Relaxed structures from a DFT study of CH3F adsorbed on hydroxylated anatase TiO2(001), with 4.7 terminal OH per nm²

They can include metastable forms and reference structures, such as a clean host or a free molecule. Learned potentials proposed many of the starting structures, and made any amorphous part.

A slab (CFH15O78Ti36), relaxed in r2SCAN+rVV10 with the first 63 atoms held:
131
Lattice="11.3252 0 0 0 11.3252 0 0 0 29" pbc="T T F"
H 8.209 0.358 5
H 1.219 0.565 5.51
H 5.074 3.08 5.616
O 7.602 0.597 5.709
H 11.316 2.146 5.725
O 0.296 0.587 5.818
O 3.492 0.589 5.821
H 3.692 1.567 5.768
H 7.426 2.144 5.76
O 11.254 3.138 5.788
O 4.137 3.077 5.883
O 7.269 3.125 5.881
O 0.017 5.879 6.621
O 3.733 5.895 6.627
O 7.56 5.909 6.598
O 11.28 9.149 6.622
O 3.805 9.166 6.598
O 7.571 9.197 6.658
Ti 11.31 4.165 7.205
Ti 3.755 10.856 7.22
Ti 7.536 10.867 7.233
Ti 3.772 4.221 7.28
Ti 7.527 4.213 7.252
Ti 11.322 10.812 7.269
Ti -0.001 7.499 7.414
Ti 3.772 7.538 7.405
Ti 7.549 7.511 7.417
O 9.453 11.131 7.65
O 5.666 11.151 7.643
O 1.909 3.917 7.657
O 9.411 4.004 7.693
O 5.644 4.198 7.778
O 5.663 7.532 7.775
O 9.434 7.519 7.785
O 1.884 7.566 7.78
O 1.871 10.9 7.752
O 3.765 3.738 9.233
O 7.541 3.722 9.218
O 11.323 3.737 9.187
O 7.551 11.246 9.197
O 11.315 11.25 9.237
O 3.781 11.277 9.204
O 3.774 7.502 9.328
O 7.546 7.479 9.333
O 11.324 7.494 9.337
Ti 1.874 3.714 9.639
Ti 9.431 3.734 9.633
Ti 5.655 11.305 9.639
Ti 9.438 11.298 9.65
Ti 5.659 3.75 9.663
Ti 1.887 7.501 9.727
Ti 5.658 7.518 9.728
Ti 9.437 7.51 9.728
Ti 1.89 11.271 9.658
O 1.877 1.839 10.058
O 5.665 1.846 10.059
O 9.434 1.844 10.06
O 1.883 5.615 10.093
O 5.657 5.631 10.125
O 9.435 5.617 10.103
O 1.894 9.389 10.119
O 5.66 9.404 10.093
O 9.427 9.398 10.096
O 5.647 11.286 11.603
O 9.439 11.296 11.637
O 1.87 3.722 11.672
O 5.668 3.722 11.694
O 9.431 3.724 11.68
O 1.885 7.511 11.673
O 5.658 7.517 11.699
O 9.429 7.509 11.687
O 1.885 11.294 11.656
Ti 1.884 9.413 12.04
Ti 5.656 9.408 12.031
Ti 9.429 9.414 12.029
Ti 5.655 1.827 12.079
Ti 1.885 1.859 12.106
Ti 9.433 1.864 12.098
Ti 1.878 5.611 12.098
Ti 5.666 5.588 12.124
Ti 9.433 5.601 12.126
O 3.769 9.415 12.436
O 7.543 9.413 12.423
O 11.32 9.389 12.427
O 3.765 1.847 12.531
O 7.553 1.815 12.511
O 11.316 1.813 12.55
O 3.775 5.617 12.53
O 11.321 5.601 12.543
O 7.54 5.62 12.575
O 5.669 1.406 13.966
O 1.893 6.017 13.998
O 1.878 9.421 13.993
O 9.432 9.418 13.974
O 5.659 9.467 13.981
O 1.887 1.697 14.087
O 9.412 1.696 14.094
O 5.631 5.787 14.115
O 9.45 5.872 14.068
Ti 7.543 9.402 14.347
Ti 11.316 9.405 14.343
Ti 3.771 9.431 14.355
Ti 0.006 1.431 14.52
Ti 3.791 1.412 14.509
Ti 7.542 1.38 14.475
Ti 0.008 6.094 14.514
Ti 3.77 6.097 14.483
Ti 7.555 6.058 14.555
O 3.803 7.775 15.116
O 7.527 7.772 15.13
O 11.305 7.793 15.149
O 7.593 11.047 15.143
O 11.297 11.087 15.106
O 3.732 11.057 15.163
O 4.108 2.501 15.88
O 7.147 2.513 15.877
O 0.218 5.033 15.918
O 3.434 4.972 15.911
O 11.312 2.498 16.007
H 3.873 3.473 15.957
H 0.127 4.035 15.982
H 7.495 4.052 16.006
O 7.608 5.043 15.992
H 6.194 2.512 16.093
H 2.504 4.98 16.196
H 10.78 2.257 16.791
H 9.434 4.141 17.696
F 9.732 2.177 18.152
H 8.059 3.28 18.448
C 9.137 3.421 18.457
H 9.491 3.72 19.441

A slab (CFH15O78Ti36), relaxed in r2SCAN+rVV10 with the first 63 atoms held:
131
Lattice="11.3252 0 0 0 11.3252 0 0 0 29" pbc="T T F"
H 8.209 0.358 5
H 1.219 0.565 5.51
H 5.074 3.08 5.616
O 7.602 0.597 5.709
H 11.316 2.146 5.725
O 0.296 0.587 5.818
O 3.492 0.589 5.821
H 3.692 1.567 5.768
H 7.426 2.144 5.76
O 11.254 3.138 5.788
O 4.137 3.077 5.883
O 7.269 3.125 5.881
O 0.017 5.879 6.621
O 3.733 5.895 6.627
O 7.56 5.909 6.598
O 11.28 9.149 6.622
O 3.805 9.166 6.598
O 7.571 9.197 6.658
Ti 11.31 4.165 7.205
Ti 3.755 10.856 7.22
Ti 7.536 10.867 7.233
Ti 3.772 4.221 7.28
Ti 7.527 4.213 7.252
Ti 11.322 10.812 7.269
Ti -0.001 7.499 7.414
Ti 3.772 7.538 7.405
Ti 7.549 7.511 7.417
O 9.453 11.131 7.65
O 5.666 11.151 7.643
O 1.909 3.917 7.657
O 9.411 4.004 7.693
O 5.644 4.198 7.778
O 5.663 7.532 7.775
O 9.434 7.519 7.785
O 1.884 7.566 7.78
O 1.871 10.9 7.752
O 3.765 3.738 9.233
O 7.541 3.722 9.218
O 11.323 3.737 9.187
O 7.551 11.246 9.197
O 11.315 11.25 9.237
O 3.781 11.277 9.204
O 3.774 7.502 9.328
O 7.546 7.479 9.333
O 11.324 7.494 9.337
Ti 1.874 3.714 9.639
Ti 9.431 3.734 9.633
Ti 5.655 11.305 9.639
Ti 9.438 11.298 9.65
Ti 5.659 3.75 9.663
Ti 1.887 7.501 9.727
Ti 5.658 7.518 9.728
Ti 9.437 7.51 9.728
Ti 1.89 11.271 9.658
O 1.877 1.839 10.058
O 5.665 1.846 10.059
O 9.434 1.844 10.06
O 1.883 5.615 10.093
O 5.657 5.631 10.125
O 9.435 5.617 10.103
O 1.894 9.389 10.119
O 5.66 9.404 10.093
O 9.427 9.398 10.096
O 5.643 11.285 11.607
O 9.456 11.294 11.64
O 1.889 3.722 11.666
O 5.667 3.722 11.694
O 9.402 3.724 11.668
O 1.881 7.513 11.67
O 5.655 7.52 11.698
O 9.448 7.506 11.694
O 1.877 11.294 11.66
Ti 1.881 9.414 12.043
Ti 5.666 9.409 12.032
Ti 9.459 9.413 12.043
Ti 5.649 1.828 12.079
Ti 1.883 1.864 12.102
Ti 9.423 1.865 12.089
Ti 1.881 5.612 12.089
Ti 5.667 5.589 12.121
Ti 9.423 5.593 12.12
O 3.772 9.416 12.441
O 7.558 9.411 12.422
O 3.76 1.832 12.53
O 7.544 1.791 12.495
O 11.312 1.84 12.528
O 3.777 5.623 12.525
O 11.319 5.566 12.519
O 0.011 9.388 12.47
O 7.533 5.64 12.566
O 5.664 1.46 13.981
O 1.891 6.03 13.979
O 1.886 9.399 14.007
O 9.448 9.424 13.986
O 5.671 9.467 13.984
O 1.878 1.753 14.09
O 9.399 1.772 14.082
O 5.628 5.772 14.119
O 9.442 5.762 14.071
Ti 7.57 9.401 14.337
Ti 0.029 9.397 14.404
Ti 3.789 9.434 14.352
Ti 3.782 1.431 14.514
Ti 7.54 1.396 14.47
Ti 11.316 1.493 14.495
Ti 11.323 6.024 14.482
Ti 3.767 6.095 14.475
Ti 7.552 6.04 14.561
O 11.238 11.156 15.003
O 11.221 7.713 15.063
O 3.811 7.776 15.122
O 7.548 7.761 15.11
O 3.728 11.068 15.148
O 7.604 11.06 15.123
O 4.066 2.501 15.905
O 7.197 2.503 15.904
O 0.305 5.011 15.921
O 3.376 4.98 15.896
H 3.843 3.474 15.975
O 7.59 5.059 16.019
O 11.267 2.489 16.066
H 0.128 4.037 16.058
H 7.531 4.067 16.064
H 2.419 4.943 16.09
H 6.257 2.5 16.164
F 0.903 9.498 16.692
H 10.736 2.175 16.805
H 2.085 7.862 16.938
C 1.289 8.379 17.47
H 0.421 7.737 17.59
H 1.639 8.773 18.422

A slab (CFH15O78Ti36), relaxed in r2SCAN+rVV10 with the first 63 atoms held:
131
Lattice="11.3252 0 0 0 11.3252 0 0 0 29" pbc="T T F"
H 8.209 0.358 5
H 1.219 0.565 5.51
H 5.074 3.08 5.616
O 7.602 0.597 5.709
H 11.316 2.146 5.725
O 0.296 0.587 5.818
O 3.492 0.589 5.821
H 3.692 1.567 5.768
H 7.426 2.144 5.76
O 11.254 3.138 5.788
O 4.137 3.077 5.883
O 7.269 3.125 5.881
O 0.017 5.879 6.621
O 3.733 5.895 6.627
O 7.56 5.909 6.598
O 11.28 9.149 6.622
O 3.805 9.166 6.598
O 7.571 9.197 6.658
Ti 11.31 4.165 7.205
Ti 3.755 10.856 7.22
Ti 7.536 10.867 7.233
Ti 3.772 4.221 7.28
Ti 7.527 4.213 7.252
Ti 11.322 10.812 7.269
Ti -0.001 7.499 7.414
Ti 3.772 7.538 7.405
Ti 7.549 7.511 7.417
O 9.453 11.131 7.65
O 5.666 11.151 7.643
O 1.909 3.917 7.657
O 9.411 4.004 7.693
O 5.644 4.198 7.778
O 5.663 7.532 7.775
O 9.434 7.519 7.785
O 1.884 7.566 7.78
O 1.871 10.9 7.752
O 3.765 3.738 9.233
O 7.541 3.722 9.218
O 11.323 3.737 9.187
O 7.551 11.246 9.197
O 11.315 11.25 9.237
O 3.781 11.277 9.204
O 3.774 7.502 9.328
O 7.546 7.479 9.333
O 11.324 7.494 9.337
Ti 1.874 3.714 9.639
Ti 9.431 3.734 9.633
Ti 5.655 11.305 9.639
Ti 9.438 11.298 9.65
Ti 5.659 3.75 9.663
Ti 1.887 7.501 9.727
Ti 5.658 7.518 9.728
Ti 9.437 7.51 9.728
Ti 1.89 11.271 9.658
O 1.877 1.839 10.058
O 5.665 1.846 10.059
O 9.434 1.844 10.06
O 1.883 5.615 10.093
O 5.657 5.631 10.125
O 9.435 5.617 10.103
O 1.894 9.389 10.119
O 5.66 9.404 10.093
O 9.427 9.398 10.096
O 5.645 11.285 11.606
O 9.447 11.295 11.639
O 1.895 3.722 11.663
O 5.667 3.722 11.694
O 9.414 3.725 11.674
O 1.867 7.51 11.681
O 5.663 7.521 11.698
O 9.431 7.51 11.688
O 1.868 11.294 11.659
Ti 5.646 9.409 12.032
Ti 9.431 9.414 12.031
Ti 5.656 1.827 12.079
Ti 1.892 1.861 12.101
Ti 9.434 1.867 12.093
Ti 1.886 5.604 12.092
Ti 5.669 5.589 12.119
Ti 9.431 5.6 12.122
Ti 1.857 9.412 12.052
O 3.755 9.415 12.436
O 7.539 9.42 12.427
O 3.77 1.828 12.524
O 7.554 1.803 12.502
O 11.32 1.838 12.532
O 3.787 5.639 12.518
O 11.322 5.574 12.523
O 11.306 9.389 12.465
O 7.54 5.628 12.571
O 5.673 1.451 13.977
O 1.905 5.917 14
O 1.861 9.426 14.005
O 9.424 9.408 13.983
O 5.648 9.464 13.985
O 9.415 1.736 14.086
O 1.895 1.773 14.085
O 5.636 5.77 14.119
O 9.449 5.844 14.065
Ti 3.745 9.433 14.347
Ti 7.527 9.408 14.343
Ti 11.279 9.398 14.395
Ti 3.792 1.429 14.513
Ti 7.55 1.396 14.47
Ti 0.016 1.486 14.502
Ti 0.018 6.025 14.493
Ti 3.78 6.084 14.481
Ti 7.557 6.053 14.555
O 0.024 11.151 15.022
O 0.047 7.722 15.068
O 3.784 7.767 15.097
O 7.531 7.771 15.127
O 3.723 11.069 15.147
O 7.594 11.058 15.129
O 4.09 2.494 15.906
O 7.2 2.519 15.889
O 0.199 5.024 15.949
O 3.467 4.981 15.936
H 3.887 3.473 15.98
O 7.625 5.07 16.012
H 6.257 2.519 16.141
O 11.292 2.478 16.073
H 0.07 4.043 16.084
H 7.558 4.078 16.058
H 2.533 4.972 16.206
F 10.298 9.477 16.717
H 10.905 2.088 16.862
H 9.229 7.768 16.996
C 9.996 8.344 17.509
H 10.906 7.761 17.622
H 9.637 8.72 18.465

A slab (CFH15O78Ti36), relaxed in r2SCAN+rVV10 with the first 63 atoms held:
131
Lattice="11.3252 0 0 0 11.3252 0 0 0 29" pbc="T T F"
H 8.209 0.358 5
H 1.219 0.565 5.51
H 5.074 3.08 5.616
O 7.602 0.597 5.709
H 11.316 2.146 5.725
O 0.296 0.587 5.818
O 3.492 0.589 5.821
H 3.692 1.567 5.768
H 7.426 2.144 5.76
O 11.254 3.138 5.788
O 4.137 3.077 5.883
O 7.269 3.125 5.881
O 0.017 5.879 6.621
O 3.733 5.895 6.627
O 7.56 5.909 6.598
O 11.28 9.149 6.622
O 3.805 9.166 6.598
O 7.571 9.197 6.658
Ti 11.31 4.165 7.205
Ti 3.755 10.856 7.22
Ti 7.536 10.867 7.233
Ti 3.772 4.221 7.28
Ti 7.527 4.213 7.252
Ti 11.322 10.812 7.269
Ti -0.001 7.499 7.414
Ti 3.772 7.538 7.405
Ti 7.549 7.511 7.417
O 9.453 11.131 7.65
O 5.666 11.151 7.643
O 1.909 3.917 7.657
O 9.411 4.004 7.693
O 5.644 4.198 7.778
O 5.663 7.532 7.775
O 9.434 7.519 7.785
O 1.884 7.566 7.78
O 1.871 10.9 7.752
O 3.765 3.738 9.233
O 7.541 3.722 9.218
O 11.323 3.737 9.187
O 7.551 11.246 9.197
O 11.315 11.25 9.237
O 3.781 11.277 9.204
O 3.774 7.502 9.328
O 7.546 7.479 9.333
O 11.324 7.494 9.337
Ti 1.874 3.714 9.639
Ti 9.431 3.734 9.633
Ti 5.655 11.305 9.639
Ti 9.438 11.298 9.65
Ti 5.659 3.75 9.663
Ti 1.887 7.501 9.727
Ti 5.658 7.518 9.728
Ti 9.437 7.51 9.728
Ti 1.89 11.271 9.658
O 1.877 1.839 10.058
O 5.665 1.846 10.059
O 9.434 1.844 10.06
O 1.883 5.615 10.093
O 5.657 5.631 10.125
O 9.435 5.617 10.103
O 1.894 9.389 10.119
O 5.66 9.404 10.093
O 9.427 9.398 10.096
O 5.646 11.286 11.603
O 9.443 11.296 11.637
O 1.871 3.721 11.673
O 5.668 3.722 11.694
O 9.429 3.724 11.68
O 1.886 7.512 11.671
O 5.658 7.517 11.699
O 9.429 7.509 11.687
O 1.881 11.294 11.655
Ti 1.885 9.413 12.039
Ti 5.655 9.409 12.03
Ti 9.431 9.414 12.029
Ti 5.654 1.828 12.078
Ti 1.884 1.859 12.109
Ti 9.434 1.864 12.099
Ti 1.879 5.61 12.097
Ti 5.666 5.588 12.126
Ti 9.432 5.601 12.126
O 3.769 9.413 12.437
O 7.544 9.411 12.421
O 11.322 9.383 12.428
O 3.765 1.847 12.532
O 7.552 1.814 12.508
O 3.775 5.614 12.531
O 11.322 5.596 12.541
O 11.315 1.821 12.557
O 7.54 5.618 12.576
O 5.669 1.411 13.97
O 1.893 6.036 13.992
O 1.879 9.43 13.994
O 9.433 9.429 13.975
O 5.66 9.47 13.98
O 1.888 1.682 14.086
O 9.409 1.686 14.092
O 5.631 5.792 14.114
O 9.451 5.875 14.067
Ti 7.543 9.399 14.344
Ti 11.32 9.404 14.343
Ti 3.772 9.431 14.358
Ti 0.001 1.431 14.529
Ti 3.789 1.411 14.511
Ti 7.538 1.375 14.472
Ti 0.008 6.091 14.511
Ti 3.769 6.1 14.482
Ti 7.556 6.055 14.558
O 3.804 7.779 15.12
O 7.53 7.774 15.129
O 11.303 7.797 15.149
O 11.296 11.089 15.121
O 7.594 11.043 15.153
O 3.738 11.056 15.169
O 4.097 2.5 15.882
O 7.17 2.494 15.89
O 0.229 5.02 15.897
O 3.42 4.97 15.9
O 11.3 2.482 16.026
H 3.865 3.473 15.957
H 0.085 4.036 16.019
H 7.542 4.054 16.044
O 7.614 5.043 15.99
H 6.218 2.518 16.11
H 2.487 4.971 16.175
H 11.055 2.098 16.89
H 9.518 11.154 17.154
H 8.49 1.178 17.732
C 9.29 0.487 17.991
F 10.446 1.244 18.275
H 9.046 11.241 18.884
